Relaxed surfaces of CeZn2Al2 (I4/mmm)

Miller indices refer to the conventional cell with roughly a = 4.2 Å, c = 10.9 Å. A slab's termination, or an adsorbate's site, needn't be the most stable one. Unless it was free, the lattice is the bulk crystal's, which may come from another functional.

A (110) slab (16 Al, 8 Ce and 16 Zn atoms), relaxed in r2SCAN:
40
Lattice="5.9249 0 0 0 10.9424 0 0 0 27.4308" pbc="T T F"
Zn 2.962 4.249 7.937
Ce 0 5.471 7.919
Zn 2.962 6.694 7.937
Al 1.365 2.8 9.302
Al 4.56 2.8 9.302
Al 1.365 8.143 9.302
Al 4.56 8.143 9.302
Zn 2.962 1.231 10.561
Zn 2.962 9.712 10.561
Ce 0 0 10.67
Zn 0 4.283 10.905
Ce 2.962 5.471 10.851
Zn 0 6.66 10.905
Al 1.523 2.712 12.202
Al 4.402 2.712 12.202
Al 1.523 8.23 12.202
Al 4.402 8.23 12.202
Ce 2.962 0 13.612
Zn 0 1.238 13.654
Zn 0 9.704 13.654
Zn 2.962 4.23 13.769
Ce 0 5.471 13.823
Zn 2.962 6.712 13.769
Al 1.45 2.744 15.222
Al 4.475 2.744 15.222
Al 1.45 8.198 15.222
Al 4.475 8.198 15.222
Zn 2.962 1.185 16.536
Zn 2.962 9.757 16.536
Ce 0 0 16.575
Zn 0 4.233 16.849
Ce 2.962 5.471 16.767
Zn 0 6.709 16.849
Al 1.59 2.664 18.131
Al 4.335 2.664 18.131
Al 1.59 8.278 18.131
Al 4.335 8.278 18.131
Ce 2.962 0 19.526
Zn 0 1.217 19.519
Zn 0 9.726 19.519

A (100) slab (40 Al, 20 Ce and 40 Zn atoms, net moment 14.9 μB), relaxed in r2SCAN:
100
Lattice="10.9424 0 0 0 16.7586 0 0 0 23.9601" pbc="T T F"
Zn 4.206 0.002 7.748
Zn 6.737 0.002 7.748
Zn 4.204 4.185 7.743
Zn 6.739 4.185 7.743
Zn 4.202 8.382 7.737
Zn 6.74 8.382 7.737
Zn 4.203 12.572 7.742
Zn 6.74 12.572 7.742
Al 2.663 2.094 7.802
Al 8.279 2.094 7.802
Ce 0 4.19 7.775
Al 2.666 6.285 7.794
Al 8.277 6.285 7.794
Ce 0 8.378 7.775
Al 2.664 10.475 7.796
Al 8.278 10.475 7.796
Ce 0 12.574 7.795
Al 2.666 14.665 7.803
Al 8.277 14.665 7.803
Ce 0 16.756 7.784
Ce 5.471 2.096 9.802
Ce 5.471 6.286 9.788
Ce 5.471 10.474 9.792
Ce 5.471 14.662 9.802
Al 2.713 -0.001 9.868
Al 8.23 -0.001 9.868
Zn 1.217 2.096 9.885
Zn 9.726 2.096 9.885
Al 2.719 4.195 9.865
Al 8.224 4.195 9.865
Zn 1.217 6.288 9.878
Zn 9.725 6.288 9.878
Al 2.725 8.38 9.866
Al 8.217 8.38 9.866
Zn 1.217 10.475 9.88
Zn 9.726 10.475 9.88
Al 2.72 12.564 9.872
Al 8.222 12.564 9.872
Zn 1.218 14.66 9.888
Zn 9.725 14.66 9.888
Ce 0 0 11.978
Zn 4.245 0.005 11.976
Zn 6.698 0.005 11.976
Al 2.73 2.098 11.983
Al 8.213 2.098 11.983
Ce 0 4.191 11.98
Zn 4.247 4.192 11.976
Zn 6.696 4.192 11.976
Al 2.725 6.285 11.98
Al 8.217 6.285 11.98
Ce 0 8.379 11.98
Zn 4.247 8.377 11.984
Zn 6.696 8.377 11.984
Al 2.73 10.471 11.977
Al 8.213 10.471 11.977
Ce 0 12.57 11.982
Zn 4.245 12.564 11.984
Zn 6.698 12.564 11.984
Al 2.738 14.664 11.98
Al 8.205 14.664 11.98
Al 2.72 0.005 14.088
Al 8.222 0.005 14.088
Zn 1.217 2.095 14.08
Zn 9.726 2.095 14.08
Al 2.725 4.189 14.094
Al 8.217 4.189 14.094
Zn 1.217 6.282 14.082
Zn 9.725 6.282 14.082
Al 2.719 8.375 14.095
Al 8.224 8.375 14.095
Zn 1.217 10.473 14.075
Zn 9.726 10.473 14.075
Al 2.713 12.57 14.092
Al 8.23 12.57 14.092
Zn 1.218 14.669 14.072
Zn 9.725 14.669 14.072
Ce 5.471 2.095 14.168
Ce 5.471 6.283 14.172
Ce 5.471 10.473 14.158
Ce 5.471 14.666 14.158
Al 2.664 2.094 16.164
Al 8.278 2.094 16.164
Ce 0 4.191 16.186
Zn 4.202 4.187 16.223
Zn 6.74 4.187 16.223
Al 2.666 6.285 16.166
Al 8.277 6.285 16.166
Ce 0 8.379 16.185
Zn 4.204 8.385 16.217
Zn 6.739 8.385 16.217
Al 2.663 10.475 16.158
Al 8.279 10.475 16.158
Ce 0 12.572 16.176
Zn 4.206 12.567 16.212
Zn 6.737 12.567 16.212
Al 2.666 14.663 16.157
Al 8.277 14.663 16.157
Ce 0 16.754 16.165
Zn 4.203 16.756 16.218
Zn 6.74 16.756 16.218
